Relaxed point defects in Al4SiC4 (Pnma)

Each is one defect in a periodic cell, named by the atoms that it adds and removes. Nearby atoms may have rearranged, and its site needn't be the most stable one. Unless it was free, the lattice is the bulk crystal's, which may come from another functional.

One Al vacancy (Al63C64Si16, charge -2, atomic moments summing to 0.5 μB), loosely relaxed in r2SCAN:
143
Lattice="0 6.5269 -5.6898 0 -6.5269 -5.6898 -21.6514 0 0" pbc="T T T"
C -0.147 0.816 -10.084
Si -18.245 0.816 -9.974
C -16.314 0.816 -9.97
C -10.863 0.816 -9.965
Si -7.369 0.816 -9.956
Al -3.315 0.815 -9.973
Al -14.22 0.815 -9.944
C -5.47 0.816 -9.947
C -7.925 -0.815 -9.077
C -7.926 2.447 -9.076
Al -9.855 -0.814 -9.038
Al -5.206 -0.807 -8.996
Al -9.855 2.446 -9.038
Al -5.206 2.438 -8.996
C -2.923 -0.807 -8.917
Al -0.923 -0.709 -8.911
Al -0.924 2.34 -8.911
C -2.923 2.438 -8.917
C -18.527 0.816 -8.159
Al -20.673 -2.4 -8.053
C -18.706 -2.448 -8.139
Al -16.459 -2.445 -8.066
Al -16.318 0.816 -8.065
C -13.72 -2.45 -7.993
Al -11.79 -2.449 -8.035
C -13.731 0.816 -7.988
Al -11.795 0.816 -8.027
C -21.638 -4.095 -7.141
Al -18.316 -4.079 -7.091
C -16.182 -4.078 -7.128
Si -14.281 -4.078 -7.124
C -10.805 -4.08 -7.105
Al -7.4 -4.075 -7.125
C -5.338 -4.08 -7.12
Si -3.433 -4.087 -7.123
Al -18.328 -0.804 -7.107
C -16.163 -0.824 -7.121
Si -14.267 -0.828 -7.104
C -10.801 -0.814 -7.104
Al -7.403 -0.835 -7.131
C -5.316 -0.811 -7.1
Si -3.394 -0.8 -7.101
Al -18.327 2.436 -7.107
C -10.801 2.445 -7.103
C -5.316 2.442 -7.1
Si -3.394 2.431 -7.102
C -16.163 2.456 -7.121
Si -14.267 2.46 -7.104
Al -7.403 2.466 -7.131
C -0.054 -0.937 -7.042
C -0.054 2.569 -7.042
C -2.94 -5.711 -6.256
Al -0.843 0.816 -6.32
Al -5.459 -5.711 -6.154
Al -0.993 -5.711 -6.229
C -2.939 -2.471 -6.222
Al -0.988 -2.488 -6.167
Al -5.555 0.816 -6.156
C -2.83 0.815 -6.239
C -2.939 4.101 -6.222
Al -0.987 4.119 -6.167
Al -9.788 -5.711 -6.143
C -7.857 -5.711 -6.087
Al -9.793 -2.45 -6.14
Al -5.408 -2.45 -6.147
C -7.866 -2.45 -6.086
Al -9.778 0.816 -6.146
C -7.839 0.816 -6.092
Al -9.793 4.082 -6.14
C -7.865 4.081 -6.086
Al -5.408 4.082 -6.147
C -13.805 -4.076 -5.295
C -13.789 -0.817 -5.286
C -13.79 2.448 -5.285
C -13.804 5.707 -5.295
Al -20.74 -4.134 -5.157
C -18.783 -4.082 -5.152
Al -16.139 -4.077 -5.231
Al -11.864 -4.076 -5.239
Al -20.723 -0.837 -5.237
C -18.763 -0.817 -5.152
Al -16.196 -0.818 -5.228
Al -11.855 -0.812 -5.234
C -18.764 2.449 -5.152
Al -16.193 2.449 -5.228
Al -11.855 2.444 -5.234
Al -20.723 2.468 -5.237
C -18.782 5.713 -5.151
Al -16.139 5.708 -5.231
Al -11.864 5.707 -5.239
Al -20.74 5.765 -5.156
Si -18.257 -2.455 -4.277
C -16.337 -2.451 -4.273
Si -7.37 -2.454 -4.272
C -5.472 -2.459 -4.25
Al -3.333 -2.468 -4.264
C -10.856 -2.449 -4.273
Si -18.254 0.817 -4.274
C -16.336 0.816 -4.273
Al -14.251 0.815 -4.253
C -10.847 0.816 -4.273
Si -7.375 0.816 -4.257
C -5.47 0.816 -4.263
Al -3.332 0.815 -4.31
C -0.009 0.816 -4.259
Si -18.256 4.086 -4.277
C -16.337 4.083 -4.273
C -10.856 4.08 -4.273
Si -7.369 4.085 -4.272
C -5.472 4.09 -4.251
Al -3.333 4.099 -4.264
C -0.027 -2.471 -4.247
Al -14.247 -2.442 -4.245
Al -14.247 4.074 -4.245
C -0.027 4.102 -4.247
C -7.922 -0.818 -3.388
C -7.922 2.45 -3.388
Al -9.85 -0.817 -3.346
Al -5.223 -0.818 -3.327
Al -0.997 -0.831 -3.312
Al -9.851 2.448 -3.346
Al -5.223 2.448 -3.327
C -2.955 2.447 -3.25
Al -0.997 2.462 -3.312
C -2.955 -0.816 -3.25
Al -20.673 -2.496 -2.364
Al -16.459 -2.45 -2.376
C -18.705 -2.447 -2.449
Al -20.657 0.815 -2.404
C -18.699 0.816 -2.447
Al -16.449 0.816 -2.376
C -13.72 -2.446 -2.303
Al -11.79 -2.447 -2.345
C -13.731 0.816 -2.304
Al -11.797 0.816 -2.342
C -21.638 -0.801 -1.451
Al -18.316 -0.817 -1.401
C -16.182 -0.818 -1.438
Si -14.281 -0.818 -1.434
C -10.805 -0.815 -1.415
Al -7.4 -0.82 -1.435
C -5.338 -0.816 -1.43
Si -3.433 -0.809 -1.433

One Si vacancy (Al64C64Si15, charge -4), loosely relaxed in r2SCAN:
143
Lattice="0 6.5269 -5.6898 0 -6.5269 -5.6898 -21.6514 0 0" pbc="T T T"
C -16.114 0.816 -9.969
Al -14.228 0.816 -10
C -10.748 0.816 -9.962
Al -3.357 0.816 -9.978
Si -7.371 0.816 -9.944
C -5.468 0.816 -9.943
C -0.041 0.816 -9.948
C -7.899 -0.821 -9.074
C -7.899 2.453 -9.074
Al -9.841 -0.828 -9.027
Al -5.23 -0.816 -8.997
Al -0.99 -0.816 -8.981
Al -5.23 2.448 -8.997
Al -0.991 2.448 -8.981
Al -9.841 2.46 -9.026
C -2.958 -0.815 -8.929
C -2.958 2.447 -8.929
C -18.705 -2.421 -8.174
Al -16.726 0.816 -8.228
Al -20.607 -2.446 -8.067
Al -16.384 -2.433 -8.071
Al -20.533 0.816 -8.096
Al -11.83 -2.453 -8.037
C -13.752 -2.437 -8.011
C -13.646 0.816 -7.991
Al -11.763 0.816 -8.038
C -18.721 0.816 -7.903
Al -18.305 -4.042 -7.163
Si -14.303 -0.772 -7.154
Si -14.304 2.404 -7.154
C -16.195 -4.065 -7.076
C -10.729 -4.083 -7.124
Al -7.422 -4.078 -7.14
C -5.323 -4.08 -7.102
Si -3.418 -4.083 -7.099
C -0.003 -4.092 -7.128
C -16.19 -0.775 -7.144
C -10.749 -0.827 -7.105
Al -7.42 -0.815 -7.131
C -5.319 -0.817 -7.098
Si -3.41 -0.818 -7.101
C -0.008 -0.837 -7.111
C -16.191 2.406 -7.144
Al -7.42 2.447 -7.132
C -5.32 2.449 -7.098
C -10.75 2.46 -7.104
Si -3.411 2.45 -7.101
C -0.009 2.468 -7.11
Si -14.305 -4.062 -7.04
Al -18.292 -0.822 -7.036
Al -18.293 2.454 -7.036
Al -9.767 -5.71 -6.158
Al -5.555 -5.711 -6.151
C -2.882 -5.711 -6.231
Al -0.925 -5.711 -6.178
C -2.884 -2.454 -6.23
Al -0.93 -2.476 -6.175
Al -9.783 -2.431 -6.153
Al -5.544 -2.45 -6.152
Al -5.534 0.816 -6.153
C -2.88 0.816 -6.234
Al -0.928 0.816 -6.204
Al -9.783 4.063 -6.154
Al -5.544 4.082 -6.151
C -2.884 4.085 -6.23
Al -0.929 4.108 -6.176
C -7.819 -5.711 -6.088
C -7.828 -2.448 -6.087
Al -9.807 0.816 -6.123
C -7.842 0.816 -6.087
C -7.828 4.08 -6.087
C -13.637 -4.07 -5.317
C -18.742 -3.826 -5.302
C -13.822 -0.825 -5.296
C -13.822 2.457 -5.296
C -18.742 5.458 -5.302
C -13.636 5.702 -5.317
Al -16.703 -4.202 -5.156
Al -20.565 -4.107 -5.156
Al -11.782 -4.079 -5.245
Al -20.665 -0.822 -5.194
Al -16.108 -0.823 -5.239
Al -11.901 -0.838 -5.239
Al -20.665 2.454 -5.194
Al -16.109 2.455 -5.239
Al -11.902 2.47 -5.238
Al -20.565 5.739 -5.155
Al -11.781 5.712 -5.245
Al -16.703 5.835 -5.156
C -18.762 -0.774 -5.085
C -18.763 2.406 -5.085
C -16.342 -2.461 -4.29
Al -14.304 -2.539 -4.298
Al -3.358 -2.451 -4.289
Si -18.251 -2.389 -4.29
C -10.788 -2.439 -4.274
Si -7.368 -2.443 -4.257
C -5.466 -2.447 -4.254
Si -18.215 0.816 -4.257
C -16.318 0.816 -4.258
C -10.835 0.816 -4.28
Si -7.369 0.816 -4.26
C -5.467 0.816 -4.257
Al -3.356 0.816 -4.293
C -0.065 0.816 -4.265
Si -18.251 4.021 -4.29
C -16.342 4.094 -4.29
C -10.788 4.071 -4.274
Si -7.368 4.075 -4.257
C -5.467 4.079 -4.254
Al -3.358 4.083 -4.289
Al -14.304 4.171 -4.298
C -0.058 -2.45 -4.249
Al -14.251 0.816 -4.24
C -0.058 4.082 -4.248
C -7.909 -0.811 -3.393
C -7.91 2.443 -3.393
Al -9.86 -0.814 -3.349
Al -5.219 -0.814 -3.31
Al -1.01 -0.817 -3.294
Al -9.861 2.446 -3.349
Al -5.219 2.446 -3.31
Al -1.01 2.449 -3.294
C -2.97 -0.816 -3.241
C -2.97 2.448 -3.241
C -18.706 -2.474 -2.484
Al -16.383 -2.462 -2.381
Al -20.608 -2.449 -2.377
Al -20.625 0.816 -2.389
C -18.715 0.816 -2.448
C -13.753 -2.458 -2.32
Al -11.83 -2.441 -2.347
Al -16.337 0.816 -2.341
C -13.754 0.816 -2.29
Al -11.829 0.816 -2.326
Al -18.305 -0.853 -1.473
Al -7.422 -0.817 -1.45
C -16.195 -0.83 -1.386
C -10.729 -0.811 -1.435
C -5.323 -0.815 -1.412
Si -3.418 -0.813 -1.409
C -0.003 -0.802 -1.438
Si -14.305 -0.832 -1.35

One Si vacancy (Al64C64Si15, charge -3, atomic moments summing to 0.5 μB), loosely relaxed in r2SCAN:
143
Lattice="0 6.5269 -5.6898 0 -6.5269 -5.6898 -21.6514 0 0" pbc="T T T"
Al -14.229 0.816 -9.984
C -10.754 0.816 -9.959
Al -3.371 0.816 -9.976
C -16.134 0.816 -9.949
Si -7.375 0.816 -9.944
C -5.472 0.816 -9.943
C -0.014 0.816 -9.941
C -7.9 -0.821 -9.073
C -7.901 2.453 -9.073
Al -9.839 -0.829 -9.025
Al -5.248 -0.817 -8.996
Al -1.001 -0.821 -8.984
Al -5.248 2.449 -8.996
Al -9.84 2.461 -9.024
Al -1.001 2.453 -8.985
C -2.959 -0.816 -8.93
C -2.959 2.447 -8.931
C -18.715 -2.456 -8.196
Al -16.637 0.816 -8.171
Al -20.621 -2.461 -8.076
Al -16.337 -2.455 -8.077
Al -20.579 0.816 -8.096
Al -11.826 -2.454 -8.037
C -13.756 -2.442 -8.007
C -13.646 0.816 -7.985
Al -11.758 0.816 -8.038
C -18.705 0.816 -7.887
Al -18.295 -4.06 -7.164
Si -14.281 -0.778 -7.151
Si -14.281 2.41 -7.151
C -16.193 -4.074 -7.066
C -10.74 -4.082 -7.123
Al -7.425 -4.077 -7.14
C -5.326 -4.081 -7.098
Si -3.423 -4.083 -7.096
C -0.002 -4.091 -7.127
Al -18.248 -0.893 -7.065
C -21.644 -0.829 -7.115
C -16.178 -0.795 -7.138
C -10.759 -0.828 -7.103
Al -7.423 -0.813 -7.13
C -5.325 -0.817 -7.098
Si -3.419 -0.818 -7.104
C -16.178 2.428 -7.138
Al -7.423 2.445 -7.13
C -5.325 2.449 -7.098
C -21.645 2.461 -7.115
Al -18.248 2.525 -7.065
C -10.759 2.46 -7.102
Si -3.419 2.45 -7.104
Si -14.299 -4.068 -7.028
Al -9.768 -5.711 -6.158
Al -5.567 -5.711 -6.151
C -2.878 -5.711 -6.226
Al -0.927 -5.711 -6.178
Al -0.94 -2.472 -6.178
Al -9.783 -2.432 -6.153
Al -5.551 -2.449 -6.151
C -2.886 -2.45 -6.231
Al -5.533 0.816 -6.152
C -2.888 0.816 -6.234
Al -0.944 0.816 -6.201
Al -9.783 4.064 -6.153
Al -5.551 4.081 -6.151
C -2.886 4.082 -6.231
Al -0.939 4.104 -6.178
C -7.823 -5.711 -6.088
C -7.832 -2.448 -6.086
Al -9.807 0.816 -6.121
C -7.848 0.816 -6.085
C -7.832 4.08 -6.086
C -13.641 -4.079 -5.307
C -18.744 -3.839 -5.285
C -13.818 -0.828 -5.293
C -13.819 2.46 -5.293
C -18.744 5.471 -5.284
C -13.641 5.712 -5.307
Al -20.582 -4.09 -5.165
Al -11.78 -4.084 -5.242
Al -20.682 -0.819 -5.189
Al -16.067 -0.822 -5.234
Al -11.892 -0.838 -5.238
Al -20.682 2.451 -5.189
Al -16.068 2.454 -5.234
Al -11.892 2.47 -5.237
Al -20.582 5.722 -5.165
Al -11.78 5.716 -5.242
Al -16.703 -4.195 -5.148
C -18.771 -0.754 -5.133
C -18.771 2.386 -5.133
Al -16.703 5.828 -5.148
C -16.34 -2.456 -4.293
Al -14.29 -2.542 -4.298
Al -3.37 -2.45 -4.289
Si -18.245 -2.372 -4.312
C -10.799 -2.44 -4.273
Si -7.373 -2.442 -4.257
C -5.471 -2.445 -4.254
C -0.057 -2.445 -4.252
Si -18.208 0.816 -4.27
C -16.313 0.816 -4.266
C -10.846 0.816 -4.276
Si -7.373 0.816 -4.259
C -5.472 0.816 -4.256
Al -3.368 0.816 -4.291
C -0.066 0.816 -4.265
Si -18.245 4.004 -4.312
C -16.341 4.088 -4.293
C -10.799 4.072 -4.273
Si -7.373 4.074 -4.257
C -5.471 4.077 -4.254
Al -3.37 4.082 -4.289
C -0.057 4.077 -4.252
Al -14.291 4.174 -4.298
Al -14.23 0.816 -4.239
C -7.914 -0.811 -3.391
C -7.914 2.443 -3.392
Al -9.86 -0.815 -3.348
Al -5.231 -0.814 -3.307
Al -1.027 -0.814 -3.294
Al -9.861 2.447 -3.348
Al -5.232 2.446 -3.307
Al -1.027 2.446 -3.295
C -2.977 -0.815 -3.239
C -2.978 2.447 -3.239
C -18.716 -2.438 -2.506
C -18.722 0.816 -2.464
Al -20.622 -2.434 -2.386
Al -16.336 -2.439 -2.388
Al -20.634 0.816 -2.395
C -13.756 -2.452 -2.317
Al -11.826 -2.441 -2.347
Al -16.3 0.816 -2.349
C -13.758 0.816 -2.285
Al -11.826 0.816 -2.322
Al -18.295 -0.835 -1.474
Al -7.425 -0.817 -1.45
C -16.193 -0.82 -1.376
C -10.74 -0.812 -1.434
C -5.326 -0.814 -1.409
Si -3.423 -0.812 -1.406
C -0.002 -0.804 -1.436
Si -14.299 -0.827 -1.339

One interstitial C atom (Al64C65Si16, charge +2), loosely relaxed in r2SCAN:
145
Lattice="0 6.5269 -5.6898 0 -6.5269 -5.6898 -21.6514 0 0" pbc="T T T"
Si -18.216 0.817 -9.965
C -16.324 0.815 -9.971
Si -7.262 0.691 -9.895
Al -14.237 0.807 -9.932
C -10.906 0.797 -9.947
C -5.429 0.794 -9.93
Al -3.288 0.804 -9.927
C -0.06 0.812 -9.948
C -7.921 -0.868 -9.057
Al -9.931 2.448 -9.149
Al -5.169 -0.853 -8.992
Al -9.887 -0.826 -9.031
Al -0.997 -0.834 -8.975
Al -5.162 2.447 -9.013
Al -0.999 2.447 -8.965
C -2.95 -0.838 -8.922
C -2.957 2.447 -8.914
Al -20.605 -2.451 -8.076
C -18.688 -2.449 -8.136
Al -16.37 -2.447 -8.073
Al -20.604 0.812 -8.082
C -18.687 0.813 -8.139
Al -16.376 0.816 -8.074
C -13.745 -2.445 -7.995
Al -11.821 -2.445 -8.047
C -13.738 0.818 -7.989
Al -11.811 0.811 -8.028
Al -7.242 -4.081 -7.236
Al -7.453 2.447 -7.173
Al -18.251 -4.08 -7.091
C -16.178 -4.08 -7.125
Si -14.283 -4.08 -7.128
C -10.86 -4.08 -7.136
C -5.279 -4.08 -7.119
Si -3.36 -4.078 -7.146
C -0.012 -4.08 -7.116
Al -7.412 -0.931 -7.112
C -21.643 -0.824 -7.116
Al -18.254 -0.817 -7.092
C -16.176 -0.815 -7.124
Si -14.278 -0.813 -7.119
C -10.795 -0.833 -7.101
C -5.337 -0.839 -7.098
Si -3.405 -0.786 -7.105
C -21.626 2.447 -7.122
Al -18.256 2.447 -7.097
C -16.174 2.447 -7.124
Si -14.275 2.448 -7.113
C -10.766 2.448 -7.124
C -5.364 2.447 -7.125
Si -3.431 2.447 -7.091
C -2.925 -5.715 -6.22
Al -0.959 -5.716 -6.188
C -2.923 -2.444 -6.22
Al -0.957 -2.443 -6.187
Al -9.817 0.793 -6.157
Al -5.594 0.808 -6.175
C -2.879 0.822 -6.245
Al -0.935 0.821 -6.196
Al -9.815 4.102 -6.157
Al -5.596 4.086 -6.175
C -2.877 4.072 -6.246
Al -0.934 4.072 -6.196
Al -5.202 -5.702 -6.127
Al -9.911 -5.611 -6.081
Al -9.909 -2.55 -6.08
Al -5.216 -2.458 -6.127
C -7.846 0.766 -6.122
C -7.844 4.129 -6.122
C -7.936 -5.508 -5.95
C -7.931 -2.65 -5.95
C -13.847 -4.08 -5.292
C -8.452 -4.079 -5.257
C -13.81 -0.815 -5.295
C -13.791 2.447 -5.294
C -13.81 5.709 -5.294
Al -20.688 -4.08 -5.186
Al -16.084 -4.08 -5.226
Al -11.947 -4.079 -5.231
Al -20.676 -0.816 -5.186
Al -16.104 -0.816 -5.228
Al -11.883 -0.804 -5.237
Al -20.664 2.447 -5.189
Al -16.128 2.447 -5.228
Al -11.858 2.447 -5.248
Al -20.676 5.711 -5.186
Al -16.102 5.71 -5.228
Al -11.883 5.698 -5.236
C -18.769 -4.08 -5.147
C -18.759 -0.817 -5.146
C -18.749 2.447 -5.149
C -18.759 5.711 -5.146
Si -18.216 -2.449 -4.275
C -16.324 -2.448 -4.281
C -10.906 -2.428 -4.258
C -0.059 -2.445 -4.257
Si -18.215 0.814 -4.271
C -16.321 0.815 -4.28
Al -14.233 0.82 -4.254
C -10.838 0.815 -4.284
Si -7.369 0.836 -4.267
C -5.465 0.822 -4.276
Al -3.348 0.815 -4.32
C -0.037 0.818 -4.262
Si -18.215 4.081 -4.271
C -16.321 4.08 -4.28
Al -14.233 4.074 -4.253
C -10.838 4.08 -4.284
Si -7.37 4.059 -4.266
C -5.465 4.073 -4.276
Al -3.348 4.08 -4.321
C -0.037 4.076 -4.262
Al -14.238 -2.44 -4.242
C -5.429 -2.427 -4.239
Al -3.29 -2.437 -4.239
Si -7.262 -2.323 -4.202
C -7.956 -4.079 -3.628
C -7.921 -0.763 -3.367
C -7.927 2.447 -3.404
Al -9.887 -0.806 -3.34
Al -5.168 -0.779 -3.302
Al -0.996 -0.799 -3.286
Al -9.885 2.447 -3.344
Al -5.153 2.447 -3.349
C -2.947 2.448 -3.267
Al -0.995 2.448 -3.312
C -2.95 -0.795 -3.233
Al -20.604 -2.445 -2.392
C -18.687 -2.446 -2.448
Al -16.376 -2.448 -2.384
Al -20.605 0.819 -2.386
C -18.688 0.817 -2.447
Al -16.368 0.814 -2.384
Al -11.822 0.812 -2.358
C -13.738 -2.45 -2.3
Al -11.811 -2.443 -2.339
C -13.746 0.811 -2.306
C -21.643 -0.808 -1.426
Al -18.254 -0.814 -1.402
C -16.176 -0.817 -1.434
Si -14.278 -0.82 -1.429
C -10.795 -0.8 -1.411
C -5.336 -0.794 -1.408
Si -3.404 -0.849 -1.417
Al -7.411 -0.699 -1.421

One interstitial C atom (Al64C65Si16, charge +4), loosely relaxed in r2SCAN:
145
Lattice="0 6.5269 -5.6898 0 -6.5269 -5.6898 -21.6514 0 0" pbc="T T T"
Si -18.237 0.817 -9.966
C -16.346 0.816 -9.968
C -10.89 0.802 -9.953
Si -7.284 0.619 -9.865
Al -14.273 0.809 -9.929
C -5.465 0.789 -9.932
Al -3.242 0.802 -9.925
C -0.089 0.813 -9.949
C -7.948 -0.905 -9.051
Al -10.004 2.448 -9.052
Al -5.127 -0.855 -9.001
Al -9.909 -0.839 -9.038
Al -0.992 -0.836 -8.974
Al -5.142 2.447 -9.028
Al -0.997 2.447 -8.963
C -2.957 -0.839 -8.922
C -2.972 2.447 -8.919
Al -20.614 -2.451 -8.075
Al -11.864 -2.458 -8.065
C -18.704 -2.449 -8.135
Al -16.402 -2.448 -8.073
Al -20.615 0.812 -8.081
C -18.704 0.813 -8.138
Al -16.417 0.815 -8.072
C -13.771 -2.447 -7.996
C -13.753 0.814 -7.986
Al -11.843 0.797 -8.027
Al -7.242 -4.08 -7.314
Si -3.352 -4.079 -7.157
Al -18.272 -4.08 -7.089
C -16.2 -4.079 -7.123
Si -14.313 -4.079 -7.123
C -10.844 -4.08 -7.117
C -5.296 -4.08 -7.119
C -0.035 -4.079 -7.116
Al -7.368 -0.896 -7.139
C -5.342 -0.853 -7.101
Al -18.274 -0.818 -7.09
C -16.198 -0.815 -7.125
Si -14.308 -0.816 -7.118
C -10.799 -0.831 -7.105
Si -3.391 -0.788 -7.11
C -0.016 -0.824 -7.115
Al -18.278 2.447 -7.096
C -16.192 2.447 -7.127
Si -14.3 2.447 -7.112
C -10.759 2.447 -7.126
Al -7.407 2.448 -7.079
C -5.378 2.447 -7.135
Si -3.428 2.447 -7.101
C -0.001 2.447 -7.122
C -2.904 0.824 -6.25
C -2.941 -5.711 -6.22
Al -0.96 -5.715 -6.19
C -2.94 -2.447 -6.219
Al -0.96 -2.443 -6.19
Al -5.513 0.8 -6.167
Al -0.945 0.823 -6.198
Al -5.511 4.095 -6.167
C -2.904 4.071 -6.25
Al -0.945 4.072 -6.198
Al -9.996 -5.703 -6.134
Al -5.137 -5.696 -6.12
Al -9.997 -2.456 -6.134
Al -5.137 -2.464 -6.12
C -7.86 0.749 -6.122
Al -9.832 0.796 -6.146
Al -9.832 4.099 -6.146
C -7.86 4.146 -6.122
C -7.997 -5.423 -5.908
C -7.997 -2.736 -5.908
C -13.86 -4.079 -5.289
C -13.839 -0.815 -5.292
C -13.81 2.448 -5.295
C -13.839 5.71 -5.292
Al -20.7 -4.079 -5.187
Al -16.129 -4.079 -5.225
Al -11.966 -4.079 -5.227
C -8.079 -4.079 -5.244
Al -20.69 -0.814 -5.188
Al -16.14 -0.816 -5.228
Al -11.932 -0.786 -5.221
Al -20.676 2.447 -5.192
Al -16.171 2.447 -5.232
Al -11.893 2.447 -5.237
Al -20.69 5.709 -5.188
Al -16.14 5.711 -5.228
Al -11.932 5.681 -5.221
C -18.787 -4.079 -5.145
C -18.778 -0.817 -5.145
C -18.766 2.447 -5.148
C -18.778 5.711 -5.145
Si -18.237 -2.449 -4.275
C -16.345 -2.448 -4.279
C -10.889 -2.434 -4.263
C -0.089 -2.445 -4.259
Si -18.235 0.813 -4.271
C -16.343 0.816 -4.28
Al -14.274 0.823 -4.254
C -10.858 0.82 -4.285
Si -7.361 0.844 -4.28
C -5.464 0.823 -4.272
Al -3.326 0.818 -4.317
C -0.063 0.818 -4.265
Si -18.235 4.081 -4.271
C -16.343 4.079 -4.28
Al -14.274 4.072 -4.254
C -10.858 4.075 -4.285
Si -7.361 4.051 -4.28
C -5.464 4.072 -4.272
Al -3.326 4.077 -4.317
C -0.063 4.076 -4.265
Al -14.272 -2.441 -4.239
C -5.465 -2.422 -4.242
Al -3.242 -2.434 -4.234
Si -7.285 -2.251 -4.175
C -8.008 -4.079 -3.74
C -7.948 -0.726 -3.361
Al -9.899 2.447 -3.352
C -7.944 2.447 -3.443
Al -5.12 2.447 -3.354
Al -9.909 -0.793 -3.348
Al -5.127 -0.777 -3.311
Al -0.992 -0.796 -3.284
C -2.949 2.447 -3.268
Al -0.992 2.447 -3.312
C -2.957 -0.793 -3.232
Al -20.615 -2.444 -2.391
C -18.704 -2.446 -2.447
Al -16.416 -2.447 -2.382
Al -20.615 0.819 -2.385
C -18.704 0.817 -2.446
Al -16.403 0.815 -2.383
Al -11.864 0.826 -2.375
C -13.753 -2.447 -2.297
Al -11.842 -2.429 -2.337
C -13.771 0.816 -2.306
Al -18.274 -0.813 -1.4
C -16.198 -0.817 -1.435
Si -14.308 -0.817 -1.429
C -10.8 -0.8 -1.415
C -5.342 -0.779 -1.412
Si -3.391 -0.845 -1.42
C -0.017 -0.809 -1.425
Al -7.368 -0.736 -1.449

One interstitial C atom (Al64C65Si16, charge -2), loosely relaxed in r2SCAN:
145
Lattice="0 6.5269 -5.6898 0 -6.5269 -5.6898 -21.6514 0 0" pbc="T T T"
C -20.976 0.822 -9.951
C -16.28 0.817 -9.959
Al -14.246 0.816 -9.97
C -10.865 0.817 -9.96
Si -7.389 0.817 -9.989
C -5.544 0.817 -9.952
C -0.884 0.812 -9.968
Si -18.202 0.818 -9.938
Al -2.989 0.818 -9.941
C -7.966 -0.815 -9.084
C -7.966 2.449 -9.084
Al -1.122 -0.853 -8.969
Al -9.872 -0.815 -9.04
Al -5.164 -0.776 -9.017
Al -9.872 2.448 -9.041
Al -5.162 2.411 -9.017
Al -1.119 2.482 -8.972
C -3.068 -0.878 -8.893
C -3.066 2.514 -8.894
Al -20.639 -2.412 -8.108
C -18.69 -2.437 -8.148
Al -16.238 -2.444 -8.07
Al -20.487 0.818 -8.073
C -18.545 0.818 -8.087
Al -16.408 0.817 -8.058
Al -11.8 -2.453 -8.035
C -13.732 -2.443 -7.999
C -13.708 0.817 -8.005
Al -11.789 0.816 -8.048
Si -3.458 -4.042 -7.156
Al -7.434 -0.815 -7.16
Al -7.433 2.448 -7.16
C -21.621 -4.09 -7.119
Al -18.227 -4.064 -7.149
C -16.134 -4.08 -7.126
Si -14.247 -4.083 -7.083
C -10.81 -4.071 -7.117
Al -7.417 -4.134 -7.104
C -5.358 -4.071 -7.111
C -21.613 -0.815 -7.125
Al -18.208 -0.844 -7.082
C -16.125 -0.816 -7.114
Si -14.236 -0.799 -7.121
C -10.808 -0.819 -7.105
C -5.366 -0.817 -7.098
Si -3.467 -0.833 -7.08
C -21.612 2.449 -7.125
Si -14.237 2.432 -7.122
Al -18.208 2.479 -7.079
C -16.125 2.45 -7.114
C -10.809 2.451 -7.106
C -5.365 2.451 -7.099
Si -3.466 2.469 -7.082
C -3.044 -5.71 -6.307
Al -0.957 0.818 -6.25
Al -1.086 -5.711 -6.22
Al -9.78 -2.451 -6.153
C -2.885 -2.46 -6.23
Al -0.94 -2.493 -6.164
Al -5.62 -2.448 -6.156
Al -5.572 0.817 -6.162
C -2.902 0.818 -6.24
Al -9.781 4.084 -6.154
Al -5.619 4.083 -6.156
C -2.885 4.096 -6.229
Al -0.939 4.128 -6.162
Al -9.834 -5.709 -6.144
C -7.951 -5.709 -6.082
Al -5.196 -5.71 -6.115
C -7.854 -2.453 -6.093
Al -9.798 0.817 -6.15
C -7.872 0.817 -6.098
C -7.854 4.087 -6.093
C -13.744 -4.083 -5.296
C -13.777 -0.813 -5.291
C -13.778 2.448 -5.291
C -13.742 5.717 -5.296
Al -20.53 -4.08 -5.204
Al -16.311 -4.07 -5.231
Al -11.837 -4.077 -5.237
C -18.578 -4.035 -5.18
Al -20.688 -0.814 -5.197
Al -16.04 -0.809 -5.222
Al -11.843 -0.821 -5.238
Al -20.688 2.449 -5.197
Al -16.038 2.443 -5.222
Al -11.844 2.455 -5.239
Al -20.531 5.719 -5.201
C -18.578 5.67 -5.181
Al -16.317 5.705 -5.231
Al -11.836 5.71 -5.237
C -18.739 -0.811 -5.147
C -18.739 2.445 -5.144
Al -14.209 -2.477 -4.275
Si -7.397 -2.47 -4.251
C -5.507 -2.461 -4.259
C -0.005 -2.458 -4.268
Si -18.172 -2.407 -4.253
C -16.271 -2.427 -4.268
C -10.852 -2.439 -4.277
Al -3.425 -2.426 -4.302
Si -18.201 0.817 -4.278
C -16.292 0.817 -4.28
C -10.849 0.817 -4.274
Si -7.399 0.817 -4.273
C -5.497 0.817 -4.265
Al -3.4 0.817 -4.291
C -0.014 0.819 -4.271
Si -18.173 4.042 -4.253
C -16.272 4.062 -4.268
Al -14.209 4.113 -4.276
C -10.851 4.072 -4.277
Si -7.397 4.104 -4.252
C -5.507 4.095 -4.258
Al -3.426 4.061 -4.301
C -0.004 4.094 -4.267
Al -14.187 0.817 -4.241
C -7.917 -0.812 -3.384
C -7.917 2.446 -3.384
Al -9.845 -0.818 -3.341
Al -5.347 -0.821 -3.317
C -2.953 -0.813 -3.267
Al -1.008 -0.811 -3.313
C -2.954 2.448 -3.267
Al -1.008 2.447 -3.312
Al -9.844 2.452 -3.341
Al -5.345 2.455 -3.317
C -18.691 -2.456 -2.459
C -18.675 0.817 -2.455
Al -20.639 -2.481 -2.417
Al -16.238 -2.448 -2.38
Al -20.629 0.817 -2.355
Al -16.316 0.817 -2.385
Al -11.79 0.817 -2.352
C -13.733 -2.449 -2.308
Al -11.8 -2.44 -2.344
C -13.719 0.817 -2.297
Si -3.458 -0.851 -1.467
Al -18.229 -0.83 -1.461
C -21.621 -0.803 -1.429
C -16.134 -0.812 -1.435
Si -14.248 -0.809 -1.393
C -10.809 -0.822 -1.428
Al -7.418 -0.758 -1.413
C -5.359 -0.821 -1.421
